Relaxed crystal structures

ZrTe3O8 (Ia-3), relaxed in r2SCAN:
{"group": "Ia-3", "cell": {"a": 11.39}, "sites": [["Zr", "8a", 0, 0, 0], ["Te", "24d", 0.2031, 0, 0.25], ["O", "48e", 0.4362, 0.1394, 0.4004], ["O", "16c", 0.1667, 0.1667, 0.1667]]}

Cs2TeO4 (Pnma), relaxed in PBE0:
{"group": "Pnma", "cell": {"a": 8.643, "b": 6.855, "c": 11.757}, "sites": [["Cs", "4c", 0.6779, 0.25, 0.4259], ["Cs", "4c", 1.0101, 0.25, 0.7155], ["Te", "4c", 0.2153, 0.25, 0.4145], ["O", "4c", 0.0097, 0.25, 0.4426], ["O", "4c", 0.3226, 0.25, 0.5476], ["O", "8d", 0.2683, 0.0342, 0.334]]}

Cs2TeO3 (P321), relaxed in r2SCAN:
{"group": "P321", "cell": {"a": 6.796, "c": 7.991}, "sites": [["Cs", "1a", 0, 0, 0], ["Cs", "1b", 0, 0, 0.5], ["Cs", "2d", "1/3", "2/3", 0.636], ["Te", "2d", "1/3", "2/3", 0.1627], ["O", "6g", 0.1439, 0.3912, 0.2679]]}

Rb2TeO4 (C2/m), relaxed in r2SCAN:
{"group": "C2/m", "cell": {"a": 12.977, "b": 6.33, "c": 7.943, "beta": 116.26}, "sites": [["Rb", "4i", 0.5107, 0, 0.2358], ["Rb", "4i", 0.8456, 0, 0.254], ["Te", "4i", 0.1752, 0, 0.2232], ["O", "4i", 0.3299, 0, 0.3746], ["O", "4i", 0.0914, 0, 0.3565], ["O", "8j", 0.142, 0.2365, 0.0776]]}

Ca6Te2O13 (P1), relaxed in r2SCAN:
{"group": "P1", "cell": {"a": 6.684, "b": 6.609, "c": 6.586, "alpha": 92.17, "beta": 90.76, "gamma": 90.82}, "sites": [["Te", "1a", 0, 0, 0], ["Te", "1a", 0.5243, 0.5173, 0.4972], ["Ca", "1a", 0.2719, 0.4793, 0.9372], ["Ca", "1a", 0.461, 0.9561, 0.2566], ["Ca", "1a", 0.9667, 0.2628, 0.4394], ["Ca", "1a", 0.767, 0.562, 0.0568], ["Ca", "1a", 0.5867, 0.0801, 0.7516], ["Ca", "1a", 0.0771, 0.762, 0.554], ["O", "1a", 0.4577, 0.5814, 0.2193], ["O", "1a", 0.5935, 0.2361, 0.4382], ["O", "1a", 0.2452, 0.4474, 0.5593], ["O", "1a", 0.5889, 0.4657, 0.7755], ["O", "1a", 0.457, 0.7966, 0.5666], ["O", "1a", 0.8034, 0.579, 0.4298], ["O", "1a", 0.2958, 0.0097, 0.9306], ["O", "1a", 0.0918, 0.9622, 0.2748], ["O", "1a", 0.984, 0.284, 0.0696], ["O", "1a", 0.7321, 0.9266, 0.0479], ["O", "1a", 0.9389, 0.0549, 0.7187], ["O", "1a", 0.0421, 0.7231, 0.9116], ["O", "1a", 0.3972, 0.1869, 0.0266]]}

Sr6Te2O13 (P1), relaxed in r2SCAN:
{"group": "P1", "cell": {"a": 7.009, "b": 6.915, "c": 6.908, "alpha": 92.3, "beta": 90.75, "gamma": 91.01}, "sites": [["Te", "1a", 0, 0, 0], ["Te", "1a", 0.5235, 0.5149, 0.499], ["Sr", "1a", 0.2714, 0.4831, 0.9384], ["Sr", "1a", 0.4628, 0.9546, 0.2569], ["Sr", "1a", 0.9672, 0.2612, 0.4414], ["Sr", "1a", 0.7665, 0.5569, 0.0578], ["Sr", "1a", 0.5855, 0.0759, 0.7503], ["Sr", "1a", 0.0778, 0.762, 0.5528], ["O", "1a", 0.4573, 0.5753, 0.2328], ["O", "1a", 0.59, 0.247, 0.4358], ["O", "1a", 0.2567, 0.4441, 0.5561], ["O", "1a", 0.5881, 0.4642, 0.7655], ["O", "1a", 0.4583, 0.7815, 0.5699], ["O", "1a", 0.7902, 0.5802, 0.4368], ["O", "1a", 0.286, 0.0068, 0.9335], ["O", "1a", 0.0854, 0.959, 0.2626], ["O", "1a", 0.9863, 0.2726, 0.0665], ["O", "1a", 0.7422, 0.9351, 0.049], ["O", "1a", 0.945, 0.0555, 0.7309], ["O", "1a", 0.0387, 0.7345, 0.916], ["O", "1a", 0.3857, 0.1785, 0.0181]]}

Ca12Te4O25 (P1), relaxed in r2SCAN:
{"group": "P1", "cell": {"a": 9.152, "b": 9.228, "c": 9.229, "alpha": 61.62, "beta": 61.65, "gamma": 61.81}, "sites": [["Te", "1a", 0.0015, 0.9985, 0.9865], ["Te", "1a", 0.4978, 0.5037, 0.5037], ["Te", "1a", 0.2501, 0.2533, 0.253], ["Te", "1a", 0.7443, 0.7512, 0.758], ["Ca", "1a", 0.0689, 0.8662, 0.3927], ["Ca", "1a", 0.5669, 0.3751, 0.8743], ["Ca", "1a", 0.8676, 0.3833, 0.0706], ["Ca", "1a", 0.3808, 0.8752, 0.5637], ["Ca", "1a", 0.3666, 0.0687, 0.8843], ["Ca", "1a", 0.873, 0.5702, 0.375], ["Ca", "1a", 0.9329, 0.1307, 0.6189], ["Ca", "1a", 0.4269, 0.6274, 0.1333], ["Ca", "1a", 0.6206, 0.1343, 0.4475], ["Ca", "1a", 0.1271, 0.6251, 0.9341], ["Ca", "1a", 0.6234, 0.9364, 0.1274], ["Ca", "1a", 0.1226, 0.4348, 0.6305], ["O", "1a", 0.1774, 0.0466, 0.3929], ["O", "1a", 0.0456, 0.3954, 0.1763], ["O", "1a", 0.3874, 0.1764, 0.0491], ["O", "1a", 0.6674, 0.548, 0.8937], ["O", "1a", 0.5396, 0.8938, 0.6815], ["O", "1a", 0.8818, 0.6776, 0.5512], ["O", "1a", 0.8232, 0.9503, 0.6286], ["O", "1a", 0.9529, 0.6113, 0.8296], ["O", "1a", 0.6029, 0.8239, 0.965], ["O", "1a", 0.3286, 0.4564, 0.1112], ["O", "1a", 0.4544, 0.117, 0.3292], ["O", "1a", 0.1103, 0.3315, 0.4561], ["O", "1a", 0.3773, 0.5816, 0.7041], ["O", "1a", 0.5769, 0.7058, 0.3778], ["O", "1a", 0.7026, 0.3801, 0.5774], ["O", "1a", 0.6136, 0.4312, 0.3017], ["O", "1a", 0.4175, 0.3014, 0.6339], ["O", "1a", 0.2936, 0.6232, 0.4301], ["O", "1a", 0.8235, 0.1032, 0.1795], ["O", "1a", 0.0735, 0.2012, 0.8775], ["O", "1a", 0.1844, 0.8818, 0.0894], ["O", "1a", 0.1302, 0.9195, 0.7914], ["O", "1a", 0.9202, 0.7993, 0.1183], ["O", "1a", 0.7994, 0.119, 0.9096], ["O", "1a", 0.9074, 0.1227, 0.2675]]}
